Relaxed structures: MgTaCu4

Biaxial strain was applied to MgTaCu4 in the (001) plane. Positive strain is tensile. The atoms and the rest of the lattice relaxed, so that the only stress is the imposed one.

MgTaCu4 (F-43m), -0.75% biaxial strain in the (001) plane, relaxed in r2SCAN (VASP):
{"group": "I-4m2", "cell": {"a": 4.829, "c": 6.934}, "sites": [["Cu", "8i", 0, 0.25, 0.3753], ["Mg", "2a", 0, 0, 0], ["Ta", "2d", 0, 0.5, 0.75]]}

MgTaCu4 (F-43m), -0.75% biaxial strain in the (001) plane, relaxed in PBEsol (GPAW):
{"group": "I-4m2", "cell": {"a": 4.82, "c": 6.923}, "sites": [["Cu", "8i", 0, 0.2499, 0.3752], ["Mg", "2a", 0, 0, 0], ["Ta", "2d", 0, 0.5, 0.75]]}

MgTaCu4 (F-43m), +0.75% biaxial strain in the (001) plane, relaxed in r2SCAN (VASP):
{"group": "I-4m2", "cell": {"a": 4.902, "c": 6.828}, "sites": [["Cu", "8i", 0, 0.2496, 0.375], ["Mg", "2a", 0, 0, 0], ["Ta", "2d", 0, 0.5, 0.75]]}

MgTaCu4 (F-43m), +0.75% biaxial strain in the (001) plane, relaxed in PBEsol (GPAW):
{"group": "I-4m2", "cell": {"a": 4.893, "c": 6.815}, "sites": [["Cu", "8i", 0, 0.2496, 0.375], ["Mg", "2a", 0, 0, 0], ["Ta", "2d", 0, 0.5, 0.75]]}

MgTaCu4 (F-43m), +1.5% biaxial strain in the (001) plane, relaxed in r2SCAN (VASP):
{"group": "I-4m2", "cell": {"a": 4.938, "c": 6.777}, "sites": [["Cu", "8i", 0, 0.2494, 0.3749], ["Mg", "2a", 0, 0, 0], ["Ta", "2d", 0, 0.5, 0.75]]}

MgTaCu4 (F-43m), +1.5% biaxial strain in the (001) plane, relaxed in PBEsol (GPAW):
{"group": "I-4m2", "cell": {"a": 4.929, "c": 6.763}, "sites": [["Cu", "8i", 0, 0.2494, 0.3749], ["Mg", "2a", 0, 0, 0], ["Ta", "2d", 0, 0.5, 0.75]]}

MgTaCu4 (F-43m), +1.5% biaxial strain in the (001) plane, other dimensions held, relaxed in r2SCAN (VASP):
{"group": "I-4m2", "cell": {"a": 4.938, "c": 6.88}, "sites": [["Cu", "8i", 0, 0.2495, 0.3751], ["Mg", "2a", 0, 0, 0], ["Ta", "2d", 0, 0.5, 0.75]]}

MgTaCu4 (F-43m), +1.5% biaxial strain in the (001) plane, other dimensions held, relaxed in PBEsol (GPAW):
{"group": "I-4m2", "cell": {"a": 4.929, "c": 6.868}, "sites": [["Cu", "8i", 0, 0.2495, 0.3751], ["Mg", "2a", 0, 0, 0], ["Ta", "2d", 0, 0.5, 0.75]]}
